Computed properties of Rb3Na6Sb2AsO12 (I222)

This crystal was modelled from RbNa2SbO4 (I-42m; itself a constructed crystal) by replacing 33.3% of the Sb by As in an ordered pattern.

Method
We optimised the atoms and lattice with plane-wave r2SCAN in VASP, keeping the symmetry. We then ran the hybrid HSE06 (VASP) on the result. For comparison we relaxed it with PBEsol (VASP).

Computing times, on virtual CPUs of a shared Intel Xeon server
Method | k-points | One run
r2SCAN (VASP) | 4×4×4 | not given
r2SCAN (GPAW) | 4×4×4 | 67 min on 8 CPUs
PBEsol (VASP) | 4×4×4 | not given
LAK (VASP) | 4×4×4 | not given
HLE17 (VASP) | 4×4×4 | not given
HSE06 (VASP) | 2×2×2 | not given
DD-RSH-CAM (VASP) | 2×2×2 | not given
One run is the wall time to compute the 24-atom cell from scratch, at fixed geometry with those k-points, plus any analysis of its bands, orbitals and charges, which differs between methods. One run of DD-RSH-CAM (VASP) leaves out the run for its permittivity.

Spin-orbit coupling is left out of the properties listed below, though the crystal holds Sb.

Structure
Orthorhombic, I222 (No. 23), with a = 5.888 Å, b = 7.620 Å, c = 17.669 Å
O 8k (0.170, 0.373, 0.0565), 8k (0.311, 0.142, 0.2278), 8k (0.682, 0.145, 0.1041)
Na 4h (0, 0.236, 1/2), 8k (0.003, 0.743, 0.1640)
Rb 2a (0, 0, 0), 4i (0, 0, 0.3344)
As 2d (0, 1/2, 0)
Sb 4j (1/2, 0, 0.1663)

Rb has 8 O at 2.84 to 3.18 Å; Na has 4 O at 2.30 to 2.34 Å; Sb has 4 O at 1.89 Å.

Properties
Method | Band gap (eV) | Formation energy (eV/atom) | Volume per atom (Å³) | Harmonic-mean electron mass (m_e)
r2SCAN | 3.34 | −1.820 | 16.51 | 0.497
HSE06 | 4.51 | n/a | n/a | n/a
PBEsol | 2.64 | −1.674 | 16.63 | 0.472

In r2SCAN the gap is nearly direct in this ordered cell; the valence edge is mainly O p. The hybrid DD-RSH-CAM in the program VASP disagrees on the band gap, giving 7.00 eV.

Stability
At 0 K, the machine-learned potential MACE-MPA-0 finds no imaginary vibration in a supercell of 48 atoms. Its r2SCAN energy of mixing from RbNa2SbO4 and RbNa2AsO4 in the I-42m structure is +3 meV/atom.